Relaxed structures from a DFT study of an O vacancy near the interface of SiO2 on the polar faces of 4H-SiC

They can include metastable forms and reference structures, such as a clean host or a free molecule. Learned potentials proposed many of the starting structures, and made any amorphous part.

A periodic cell (C91H8O62Si120), relaxed in r2SCAN:
281
Lattice="11.0972 0 0 -0.4268 11.089 0 -0.8096 0.6209 25.9901" pbc="T T T"
C 4.057 4.632 0.493
C 4.941 1.632 0.636
C 3.167 7.621 0.608
C 10.853 0.116 0.735
C 7.961 1.037 0.736
C 1.89 2.38 0.741
C 0.964 5.298 0.71
C 6.156 6.859 0.681
C 8.278 9.024 0.686
C 2.323 10.559 0.736
C 10.017 3.045 0.766
C 7.033 3.886 0.764
C 9.176 6.061 0.809
C 0.184 8.287 0.786
C 5.308 9.812 0.757
Si 3.63 2.895 1.219
Si 2.749 5.849 1.154
Si 6.598 2.173 1.343
Si 5.736 5.127 1.278
Si 7.85 7.319 1.34
Si 4.876 8.082 1.312
Si 1.897 8.816 1.325
Si 7.036 10.316 1.257
Si 4.039 11.04 1.344
Si 1.463 0.659 1.358
Si 0.607 3.575 1.367
Si 8.737 4.312 1.381
Si -0.228 6.583 1.421
Si 9.985 9.499 1.357
Si 9.636 1.361 1.484
C 3.622 2.895 3.15
C 2.749 5.84 3.111
C 1.47 0.665 3.242
C 6.596 2.149 3.229
C 0.62 3.606 3.248
C 5.729 5.109 3.181
C 7.874 7.317 3.223
C 4.878 8.07 3.2
C 1.906 8.803 3.216
C 10.002 9.521 3.242
C 7.035 10.308 3.179
C 4.037 11.032 3.225
C 9.605 1.385 3.319
C 8.737 4.35 3.253
C -0.223 6.57 3.275
Si 3.187 1.175 3.843
Si 5.311 3.385 3.833
Si 2.342 4.123 3.809
Si 7.438 5.591 3.843
Si 4.448 6.339 3.81
Si 1.497 7.07 3.838
Si 6.591 8.568 3.826
Si 6.172 0.426 3.851
Si 0.213 1.892 3.909
Si 8.3 2.628 3.883
Si 10.446 4.841 3.88
Si 9.582 7.803 3.875
Si 3.607 9.304 3.852
Si 0.621 10.024 3.866
Si 8.727 10.748 3.886
C 6.171 0.415 5.745
C 3.186 1.17 5.749
C 5.314 3.379 5.736
C 2.345 4.123 5.724
C 7.444 5.594 5.737
C 4.455 6.342 5.717
C 1.494 7.072 5.737
C 6.59 8.563 5.727
C 3.609 9.302 5.749
C 0.203 1.895 5.785
C 8.299 2.629 5.764
C 10.445 4.847 5.76
C 9.586 7.806 5.76
C 0.623 10.028 5.764
C 8.726 10.752 5.769
Si 1.484 0.666 6.397
Si 9.581 1.393 6.381
Si 6.587 2.136 6.373
Si 3.614 2.891 6.379
Si 0.642 3.627 6.375
Si 8.73 4.359 6.367
Si 5.731 5.11 6.354
Si 2.764 5.843 6.374
Si -0.215 6.577 6.365
Si 7.866 7.326 6.357
Si 4.886 8.065 6.365
Si 1.909 8.797 6.382
Si 10.012 9.53 6.393
Si 7.017 10.276 6.39
Si 4.039 11.024 6.384
C 8.733 4.358 8.245
C 5.729 5.113 8.24
C -0.211 6.583 8.242
C 7.864 7.333 8.235
C 1.482 0.67 8.289
C 9.58 1.391 8.255
C 6.583 2.127 8.258
C 3.616 2.886 8.281
C 0.646 3.628 8.255
C 2.761 5.842 8.275
C 4.888 8.065 8.262
C 1.909 8.798 8.276
C 10.014 9.536 8.279
C 7.017 10.28 8.284
C 4.037 11.021 8.283
Si 6.994 3.859 8.838
Si 9.164 6.115 8.827
Si 7.876 0.918 8.916
Si 4.885 1.652 8.94
Si 1.912 2.401 8.924
Si 10.041 3.107 8.851
Si 4.035 4.609 8.916
Si 1.054 5.347 8.908
Si 6.166 6.832 8.889
Si 3.191 7.567 8.916
Si 0.2 8.302 8.902
Si 8.299 9.047 8.905
Si 5.311 9.785 8.923
Si 2.335 10.523 8.917
Si -0.661 11.266 8.909
C 10.052 3.095 10.713
C 6.986 3.851 10.69
C 9.164 6.121 10.678
C 7.88 0.923 10.83
C 1.91 2.41 10.832
C 4.039 4.611 10.825
C 1.052 5.344 10.819
C 6.168 6.832 10.788
C 3.195 7.569 10.825
C 0.197 8.297 10.795
C 8.298 9.047 10.802
C 5.313 9.786 10.831
C 2.333 10.525 10.809
C -0.665 11.275 10.803
C 4.882 1.652 10.872
Si 8.734 4.356 11.109
Si 1.476 0.676 11.416
Si 5.772 5.095 11.396
Si -0.255 6.563 11.403
Si 7.884 7.301 11.396
Si 1.9 8.801 11.428
Si 10.017 9.544 11.406
Si 9.589 1.425 11.46
Si 6.608 2.167 11.457
Si 3.602 2.904 11.507
Si 0.605 3.623 11.46
Si 2.764 5.844 11.459
Si 4.903 8.062 11.472
Si 7.023 10.281 11.452
Si 4.027 10.999 11.492
C 8.74 4.341 12.833
C 1.482 0.677 13.273
C 5.815 5.084 13.279
C -0.282 6.535 13.307
C 7.903 7.273 13.295
C 1.881 8.798 13.305
C 10.02 9.559 13.278
C 7.024 10.281 13.345
C 9.586 1.451 13.443
C 6.622 2.182 13.389
C 0.565 3.626 13.414
C 2.781 5.859 13.364
C 4.92 8.056 13.418
C 4.028 10.982 13.424
C 3.583 2.925 13.474
Si 7.637 5.44 13.81
Si 8.358 2.881 13.892
Si 10.197 4.794 13.861
Si 4.548 6.3 13.93
Si 1.423 7.074 13.908
Si 9.599 7.814 13.861
Si 0.622 10.047 13.9
Si 6.18 0.437 13.987
Si 3.167 1.15 13.975
Si 0.23 1.874 13.999
Si 5.349 3.417 13.974
Si 6.665 8.527 13.982
Si 8.734 10.774 13.952
Si 2.241 4.199 14.057
Si 3.557 9.214 14.054
C 8.721 4.41 15.16
H 1.27 7.145 15.357
O 9.544 7.937 15.493
O 0.676 10.216 15.548
O 6.118 0.48 15.607
O 2.962 1.03 15.606
O 5.514 3.633 15.607
O 4.758 6.162 15.562
O 6.994 8.56 15.617
O 8.743 10.508 15.586
O 0.439 1.663 15.659
O 1.964 4.494 15.672
O 3.32 8.929 15.672
Si 1.538 0.549 16.239
H 8.701 4.454 16.245
Si 8.495 8.995 16.157
Si 5.158 4.917 16.531
H 10.373 1.831 17.012
Si 2.365 5.12 17.126
O 2.424 6.742 17.144
Si 3.081 8.235 17.14
Si 6.22 0.776 17.182
O 7.431 1.806 17.45
O 3.849 4.547 17.408
O 4.855 1.486 17.718
O 6.235 5.318 17.661
O 8.776 8.929 17.722
O 4.554 8.165 17.791
O 1.245 11.508 17.839
O 10.034 1.664 17.903
O 6.058 10.42 17.886
O 2.123 9.118 18.107
O 1.464 4.544 18.345
Si 8.645 2.269 18.413
O 8.697 3.902 18.483
Si 5.576 9.066 18.647
O 9.016 6.558 18.97
Si 8.401 8.062 19.032
Si 1.523 10.353 18.973
Si 4.518 2.239 19.122
O 6.785 8.079 19.066
O 2.941 2.561 19.292
Si 5.821 5.081 19.252
O 5.411 3.531 19.406
Si 8.653 5.093 19.589
Si 1.799 3.638 19.67
H 4.767 5.982 19.709
O 0.108 10.061 19.688
O 8.363 1.661 19.889
O 4.843 9.543 19.991
O 5.022 1.191 20.239
O 0.436 2.926 20.202
O 7.147 5.263 20.157
O 2.554 10.712 20.199
O 8.966 8.843 20.319
Si 4.125 10.805 20.672
O 9.622 4.664 20.804
O 2.347 4.562 20.912
Si -0.962 9.81 20.872
Si 8.918 1.42 21.397
Si -0.639 3.376 21.379
O 9.454 11.178 21.433
O 0.956 6.591 21.768
O -0.213 9.009 22.07
Si 1.548 5.137 22.206
O 4.699 10.759 22.189
O 7.533 1.142 22.286
O 0.334 4.072 22.538
Si 0.17 7.607 22.751
Si 6.198 0.55 23.054
O 9.913 6.815 23.209
O 2.456 5.435 23.523
O 5.29 1.62 23.829
O 1.145 7.878 24.025
O 8.813 4.447 24.08
O 9.719 2.013 24.243
O 4.127 3.707 24.223
O 2.676 1.567 24.34
O 5.039 6.003 24.283
O 3.929 8.2 24.252
O 6.658 8.266 24.261
O 2.358 10.1 24.298
O 8.765 10.325 24.332
O 6.253 10.713 24.278
O 0.017 11.294 24.304
Si 9.557 5.872 24.463
Si 3.65 5.17 24.592
Si 4.115 2.209 24.738
Si 2.428 8.552 24.745
Si 5.308 7.519 24.801
Si 7.34 9.668 24.821
Si 1.515 11.326 24.882
Si 9.638 11.622 24.858
Si 8.789 3.112 25.032
O 7.447 2.135 25.331
O -0.123 5.665 25.272
O 8.504 6.743 25.347
H 1.001 3.015 25.635
H 6.252 4.493 25.659
H -0.646 8.859 25.68
H 4.472 10.446 25.653

A periodic cell (C91H8O62Si120), relaxed in HSE06:
281
Lattice="11.0972 0 0 -0.4268 11.089 0 -0.8096 0.6209 25.9901" pbc="T T T"
C 4.052 4.632 0.508
C 3.162 7.622 0.625
C 4.942 1.633 0.655
C 0.959 5.299 0.725
C 6.151 6.861 0.701
C 8.273 9.03 0.705
C 10.851 0.12 0.76
C 7.963 1.044 0.75
C 1.889 2.381 0.763
C 10.016 3.047 0.792
C 7.03 3.889 0.783
C 9.175 6.064 0.817
C 0.181 8.29 0.808
C 5.308 9.815 0.775
C 2.321 10.561 0.758
Si 3.63 2.896 1.237
Si 2.745 5.85 1.172
Si 5.731 5.128 1.293
Si 4.872 8.084 1.328
Si 1.894 8.819 1.344
Si 7.034 10.324 1.277
Si 1.462 0.662 1.381
Si 6.598 2.176 1.365
Si 0.607 3.577 1.39
Si 8.734 4.316 1.4
Si -0.231 6.584 1.441
Si 7.848 7.321 1.353
Si 9.981 9.502 1.376
Si 4.038 11.043 1.363
Si 9.634 1.364 1.508
C 2.747 5.842 3.124
C 6.595 2.151 3.246
C 3.621 2.896 3.164
C 5.726 5.111 3.195
C 7.872 7.319 3.235
C 4.875 8.072 3.213
C 1.904 8.805 3.232
C 7.033 10.311 3.194
C 4.036 11.034 3.241
C 1.469 0.667 3.26
C 9.604 1.387 3.339
C 0.619 3.607 3.266
C 8.735 4.353 3.269
C -0.225 6.571 3.292
C 9.999 9.523 3.258
Si 5.309 3.387 3.846
Si 2.342 4.124 3.822
Si 4.446 6.341 3.821
Si 6.589 8.571 3.836
Si 6.171 0.427 3.864
Si 3.186 1.177 3.856
Si 0.212 1.893 3.924
Si 8.299 2.631 3.896
Si 10.444 4.842 3.894
Si 7.436 5.594 3.854
Si 1.496 7.071 3.85
Si 9.579 7.805 3.887
Si 3.606 9.306 3.865
Si 0.618 10.025 3.88
Si 8.725 10.749 3.901
C 5.313 3.38 5.744
C 2.344 4.124 5.732
C 7.442 5.595 5.745
C 4.453 6.343 5.725
C 1.494 7.073 5.745
C 6.588 8.565 5.734
C 6.17 0.415 5.755
C 3.185 1.171 5.758
C 0.202 1.895 5.796
C 8.297 2.63 5.774
C 10.443 4.848 5.771
C 9.584 7.807 5.768
C 3.607 9.303 5.758
C 0.621 10.028 5.773
C 8.723 10.752 5.78
Si 1.483 0.667 6.404
Si 9.579 1.393 6.386
Si 6.585 2.136 6.378
Si 3.613 2.891 6.386
Si 0.641 3.627 6.38
Si 8.728 4.36 6.373
Si 5.729 5.111 6.359
Si 2.763 5.843 6.38
Si -0.216 6.578 6.369
Si 7.864 7.327 6.361
Si 4.884 8.066 6.37
Si 1.908 8.797 6.388
Si 10.011 9.53 6.399
Si 7.014 10.276 6.396
Si 4.037 11.025 6.39
C 8.732 4.358 8.249
C 5.726 5.113 8.241
C -0.211 6.583 8.244
C 7.862 7.334 8.235
C 1.481 0.669 8.293
C 9.578 1.39 8.257
C 6.581 2.126 8.26
C 3.615 2.885 8.284
C 0.646 3.628 8.256
C 2.76 5.842 8.277
C 4.887 8.065 8.264
C 1.909 8.798 8.278
C 10.012 9.535 8.282
C 7.015 10.28 8.287
C 4.036 11.021 8.287
Si 10.041 3.105 8.848
Si 6.992 3.859 8.834
Si 9.164 6.116 8.823
Si 7.875 0.918 8.917
Si 4.883 1.652 8.942
Si 1.911 2.401 8.924
Si 4.034 4.608 8.916
Si 1.054 5.346 8.908
Si 6.164 6.832 8.887
Si 3.19 7.566 8.916
Si 0.2 8.301 8.901
Si 8.297 9.047 8.904
Si 5.309 9.785 8.924
Si 2.335 10.523 8.918
Si -0.663 11.266 8.909
C 10.053 3.092 10.707
C 6.983 3.849 10.682
C 9.164 6.122 10.669
C 7.879 0.923 10.826
C 1.909 2.41 10.828
C 4.039 4.609 10.821
C 1.052 5.342 10.815
C 6.166 6.832 10.783
C 3.194 7.568 10.82
C 0.196 8.295 10.79
C 8.297 9.046 10.797
C 5.311 9.785 10.828
C 2.332 10.524 10.806
C -0.666 11.274 10.799
C 4.88 1.651 10.87
Si 8.733 4.354 11.088
Si 1.475 0.675 11.408
Si 5.772 5.094 11.387
Si -0.256 6.561 11.395
Si 7.883 7.299 11.386
Si 1.899 8.799 11.42
Si 10.015 9.542 11.396
Si 7.022 10.28 11.445
Si 9.588 1.424 11.455
Si 6.606 2.166 11.451
Si 3.601 2.903 11.502
Si 0.604 3.621 11.454
Si 2.764 5.842 11.45
Si 4.902 8.061 11.466
Si 4.026 10.998 11.489
C 8.74 4.337 12.811
C 1.48 0.676 13.262
C 5.817 5.083 13.266
C -0.282 6.529 13.293
C 7.903 7.268 13.28
C 1.881 8.795 13.294
C 10.02 9.555 13.265
C 7.022 10.279 13.335
C 9.584 1.448 13.432
C 6.622 2.182 13.379
C 0.562 3.624 13.404
C 2.781 5.857 13.351
C 4.92 8.055 13.407
C 4.027 10.98 13.419
C 3.581 2.924 13.465
Si 10.194 4.791 13.84
Si 7.639 5.435 13.788
Si 9.599 7.81 13.842
Si 8.358 2.881 13.87
Si 4.549 6.297 13.915
Si 1.423 7.07 13.893
Si 0.621 10.045 13.885
Si 8.733 10.768 13.938
Si 6.18 0.437 13.979
Si 3.163 1.148 13.964
Si 0.228 1.87 13.988
Si 5.349 3.418 13.96
Si 2.239 4.199 14.045
Si 6.667 8.523 13.964
Si 3.556 9.21 14.044
C 8.721 4.407 15.128
H 1.27 7.137 15.342
O 4.761 6.16 15.544
O 9.545 7.927 15.472
O 0.673 10.214 15.529
O 6.125 0.489 15.598
O 2.952 1.027 15.591
O 0.432 1.655 15.646
O 5.513 3.638 15.589
O 6.999 8.55 15.594
O 8.744 10.493 15.568
O 1.96 4.498 15.657
O 3.318 8.923 15.66
Si 8.496 8.981 16.134
Si 1.531 0.542 16.222
H 8.704 4.451 16.213
Si 5.155 4.917 16.514
H 10.372 1.84 17.006
Si 2.364 5.125 17.109
O 2.421 6.744 17.123
Si 3.074 8.236 17.128
Si 6.215 0.779 17.173
O 3.846 4.553 17.388
O 7.431 1.795 17.455
O 6.226 5.311 17.649
O 4.855 1.497 17.706
O 8.772 8.904 17.698
O 4.539 8.177 17.795
O 1.237 11.492 17.82
O 10.031 1.675 17.893
O 6.036 10.422 17.875
O 2.107 9.108 18.093
O 1.47 4.557 18.335
Si 8.644 2.268 18.411
O 8.687 3.9 18.474
Si 5.569 9.073 18.645
O 9.003 6.551 18.971
Si 8.395 8.057 19.018
Si 1.519 10.344 18.96
Si 4.506 2.243 19.108
O 6.781 8.089 19.055
Si 5.808 5.079 19.237
O 2.933 2.569 19.277
O 5.394 3.533 19.398
Si 8.639 5.085 19.584
Si 1.798 3.65 19.659
H 4.76 5.987 19.693
O 0.115 10.056 19.693
O 8.374 1.663 19.887
O 4.856 9.55 19.996
O 7.133 5.255 20.144
O 5.006 1.194 20.221
O 0.435 2.942 20.186
O 2.558 10.701 20.178
O 8.968 8.842 20.295
Si 4.123 10.81 20.662
O 9.601 4.647 20.799
O 2.345 4.566 20.904
Si -0.964 9.799 20.866
Si 8.921 1.41 21.393
Si -0.638 3.372 21.366
O 9.448 11.164 21.426
O 0.96 6.583 21.783
O -0.229 8.987 22.063
Si 1.551 5.127 22.205
O 4.694 10.783 22.18
O 7.533 1.144 22.279
O 0.336 4.064 22.522
Si 0.172 7.599 22.761
Si 6.199 0.556 23.051
O 9.925 6.805 23.236
O 2.456 5.409 23.526
O 5.296 1.619 23.844
O 1.152 7.883 24.026
O 8.815 4.447 24.116
O 4.141 3.707 24.248
O 9.709 2.013 24.269
O 5.026 6.012 24.301
O 3.927 8.211 24.276
O 6.654 8.268 24.293
O 2.346 10.104 24.322
O 6.258 10.711 24.266
O 0.015 11.311 24.333
O 2.684 1.567 24.364
O 8.765 10.331 24.366
Si 9.56 5.871 24.491
Si 3.646 5.166 24.605
Si 4.124 2.208 24.756
Si 5.3 7.524 24.823
Si 2.423 8.557 24.762
Si 7.334 9.675 24.838
Si 1.513 11.334 24.906
Si 9.636 11.628 24.886
Si 8.788 3.112 25.062
O -0.127 5.671 25.306
O 7.449 2.137 25.369
O 8.51 6.741 25.373
H 1 3.013 25.659
H 6.249 4.494 25.679
H -0.649 8.864 25.704
H 4.473 10.45 25.671

A periodic cell (C91H8O62Si120, charge +1, net moment 1 μB), relaxed in HSE06:
281
Lattice="11.0972 0 0 -0.4268 11.089 0 -0.8096 0.6209 25.9901" pbc="T T T"
C 4.051 4.633 0.505
C 3.161 7.624 0.621
C 7.963 1.046 0.745
C 4.94 1.634 0.652
C 0.957 5.298 0.717
C 6.151 6.861 0.697
C 8.274 9.031 0.702
C 10.85 0.121 0.756
C 1.888 2.382 0.76
C 10.014 3.047 0.789
C 7.029 3.889 0.78
C 9.176 6.064 0.81
C 0.182 8.291 0.804
C 5.307 9.817 0.771
C 2.321 10.563 0.755
Si 3.629 2.898 1.231
Si 2.744 5.853 1.165
Si 5.728 5.13 1.287
Si 7.845 7.325 1.349
Si 4.87 8.086 1.322
Si 1.895 8.822 1.339
Si 7.033 10.326 1.27
Si 1.46 0.663 1.376
Si 6.594 2.177 1.36
Si 0.604 3.577 1.385
Si 8.732 4.316 1.394
Si -0.232 6.589 1.437
Si 9.979 9.505 1.371
Si 4.036 11.045 1.357
Si 9.633 1.365 1.503
C 2.746 5.842 3.121
C 6.594 2.151 3.243
C 3.62 2.897 3.162
C 5.725 5.11 3.192
C 7.873 7.319 3.232
C 4.875 8.072 3.21
C 1.904 8.806 3.229
C 7.033 10.311 3.19
C 4.036 11.034 3.239
C 1.469 0.667 3.258
C 9.603 1.387 3.337
C 0.618 3.607 3.263
C 8.734 4.354 3.265
C -0.224 6.571 3.288
C 10 9.523 3.255
Si 5.307 3.388 3.842
Si 2.34 4.126 3.818
Si 4.445 6.342 3.817
Si 1.496 7.074 3.847
Si 6.587 8.573 3.831
Si 6.169 0.428 3.861
Si 3.185 1.178 3.853
Si 0.211 1.895 3.921
Si 8.297 2.632 3.892
Si 10.443 4.843 3.89
Si 7.434 5.594 3.85
Si 9.578 7.807 3.884
Si 3.605 9.308 3.861
Si 0.618 10.027 3.876
Si 8.724 10.75 3.897
C 5.313 3.379 5.742
C 2.345 4.124 5.73
C 7.442 5.594 5.742
C 4.453 6.343 5.722
C 1.495 7.073 5.742
C 6.589 8.564 5.731
C 6.17 0.414 5.753
C 3.186 1.171 5.756
C 0.203 1.895 5.795
C 8.297 2.629 5.771
C 10.444 4.848 5.768
C 9.585 7.807 5.766
C 3.608 9.303 5.756
C 0.622 10.028 5.771
C 8.724 10.752 5.778
Si 1.485 0.665 6.402
Si 9.581 1.392 6.384
Si 6.587 2.134 6.377
Si 3.614 2.889 6.385
Si 0.642 3.626 6.378
Si 8.729 4.359 6.37
Si 5.73 5.109 6.357
Si 2.764 5.842 6.379
Si -0.214 6.577 6.367
Si 7.865 7.326 6.358
Si 4.886 8.065 6.368
Si 1.91 8.796 6.387
Si 10.013 9.529 6.397
Si 7.016 10.275 6.395
Si 4.039 11.023 6.389
C 8.732 4.358 8.247
C 5.726 5.114 8.239
C -0.21 6.583 8.242
C 7.862 7.334 8.233
C 1.482 0.67 8.291
C 9.577 1.39 8.256
C 6.581 2.125 8.258
C 3.615 2.885 8.283
C 0.647 3.628 8.256
C 2.761 5.843 8.276
C 4.887 8.065 8.262
C 1.909 8.798 8.277
C 10.013 9.536 8.28
C 7.015 10.28 8.286
C 4.036 11.021 8.285
Si 6.993 3.856 8.834
Si 9.166 6.115 8.823
Si 7.877 0.916 8.92
Si 4.885 1.649 8.944
Si 1.914 2.399 8.927
Si 10.043 3.103 8.851
Si 4.036 4.606 8.918
Si 1.056 5.345 8.911
Si 6.166 6.831 8.889
Si 3.192 7.565 8.918
Si 0.202 8.3 8.903
Si 8.3 9.045 8.905
Si 5.311 9.783 8.926
Si 2.337 10.521 8.919
Si -0.66 11.265 8.911
C 10.055 3.09 10.709
C 6.982 3.848 10.681
C 9.164 6.123 10.668
C 7.879 0.923 10.826
C 1.91 2.41 10.828
C 4.039 4.609 10.82
C 1.053 5.342 10.815
C 6.166 6.832 10.782
C 3.195 7.568 10.82
C 0.197 8.296 10.789
C 8.297 9.046 10.796
C 5.311 9.785 10.828
C 2.333 10.525 10.806
C -0.666 11.275 10.798
C 4.88 1.651 10.87
Si 8.729 4.359 11.091
Si 1.473 0.677 11.413
Si 5.77 5.097 11.392
Si -0.258 6.563 11.4
Si 7.881 7.302 11.391
Si 1.898 8.801 11.426
Si 10.013 9.544 11.402
Si 9.585 1.426 11.465
Si 6.604 2.168 11.457
Si 3.6 2.905 11.51
Si 0.603 3.624 11.463
Si 2.763 5.845 11.457
Si 4.901 8.063 11.473
Si 7.02 10.282 11.451
Si 4.025 11 11.496
C 8.745 4.333 12.812
C 1.481 0.676 13.263
C 5.821 5.082 13.266
C -0.281 6.528 13.295
C 7.905 7.265 13.28
C 1.882 8.795 13.296
C 10.021 9.555 13.266
C 7.023 10.278 13.336
C 9.585 1.447 13.434
C 6.623 2.181 13.38
C 0.564 3.623 13.405
C 2.783 5.857 13.354
C 4.922 8.054 13.408
C 4.028 10.979 13.42
C 3.582 2.924 13.467
Si 10.194 4.791 13.847
Si 7.64 5.434 13.794
Si 9.599 7.811 13.849
Si 8.357 2.882 13.877
Si 4.551 6.298 13.922
Si 1.423 7.071 13.9
Si 0.621 10.046 13.892
Si 8.732 10.767 13.946
Si 6.18 0.437 13.987
Si 3.163 1.148 13.971
Si 0.229 1.871 13.996
Si 5.35 3.419 13.968
Si 6.668 8.523 13.971
Si 2.239 4.201 14.054
Si 3.555 9.21 14.053
C 8.72 4.408 15.13
H 1.268 7.138 15.348
O 4.767 6.16 15.545
O 9.546 7.928 15.475
O 0.672 10.216 15.531
O 6.123 0.488 15.601
O 2.952 1.026 15.594
O 0.436 1.657 15.647
O 5.518 3.641 15.591
O 7.001 8.549 15.596
O 8.745 10.491 15.571
O 1.954 4.502 15.659
O 3.316 8.92 15.662
Si 8.497 8.98 16.145
Si 1.532 0.543 16.232
H 8.702 4.452 16.215
Si 5.156 4.918 16.522
H 10.374 1.851 17.015
Si 2.361 5.125 17.116
O 2.421 6.744 17.12
Si 3.074 8.236 17.137
Si 6.217 0.776 17.181
O 7.434 1.794 17.45
O 3.843 4.55 17.383
O 4.857 1.493 17.709
O 6.226 5.313 17.654
O 8.773 8.903 17.705
O 4.541 8.177 17.794
O 1.237 11.493 17.826
O 10.03 1.67 17.897
O 6.041 10.417 17.874
O 2.105 9.11 18.093
O 1.467 4.554 18.338
Si 8.642 2.266 18.413
O 8.688 3.898 18.473
Si 5.57 9.07 18.649
O 9.004 6.548 18.971
Si 8.395 8.053 19.025
Si 1.517 10.343 18.967
Si 4.507 2.24 19.112
O 6.781 8.085 19.056
Si 5.81 5.077 19.246
O 2.933 2.567 19.275
O 5.395 3.532 19.396
Si 8.641 5.082 19.585
Si 1.798 3.645 19.662
H 4.76 5.985 19.699
O 0.11 10.057 19.692
O 8.367 1.659 19.887
O 4.854 9.549 19.997
O 7.136 5.252 20.149
O 5.004 1.192 20.226
O 0.436 2.936 20.189
O 2.555 10.698 20.183
O 8.966 8.839 20.301
Si 4.121 10.807 20.665
O 9.605 4.645 20.799
O 2.345 4.563 20.905
Si -0.967 9.8 20.867
Si 8.919 1.409 21.391
Si -0.638 3.369 21.366
O 9.446 11.163 21.429
O 0.961 6.584 21.782
O -0.225 8.992 22.065
Si 1.549 5.126 22.202
O 4.692 10.778 22.183
O 7.533 1.142 22.283
O 0.333 4.064 22.525
Si 0.173 7.602 22.755
Si 6.198 0.553 23.048
O 9.925 6.808 23.232
O 2.453 5.408 23.527
O 5.296 1.614 23.846
O 1.15 7.883 24.026
O 8.809 4.45 24.117
O 4.146 3.708 24.249
O 9.707 2.015 24.268
O 5.027 6.012 24.3
O 3.928 8.213 24.274
O 6.659 8.264 24.293
O 2.35 10.107 24.321
O 6.256 10.71 24.269
O 0.015 11.311 24.331
O 2.68 1.573 24.364
O 8.767 10.329 24.365
Si 9.559 5.873 24.481
Si 3.646 5.167 24.596
Si 4.123 2.208 24.749
Si 5.3 7.525 24.815
Si 2.423 8.558 24.753
Si 7.335 9.675 24.831
Si 1.513 11.336 24.898
Si 9.635 11.628 24.878
Si 8.786 3.112 25.056
O -0.13 5.673 25.305
O 7.447 2.137 25.368
O 8.516 6.745 25.373
H 0.999 3.015 25.655
H 6.246 4.493 25.676
H -0.649 8.864 25.7
H 4.474 10.451 25.667
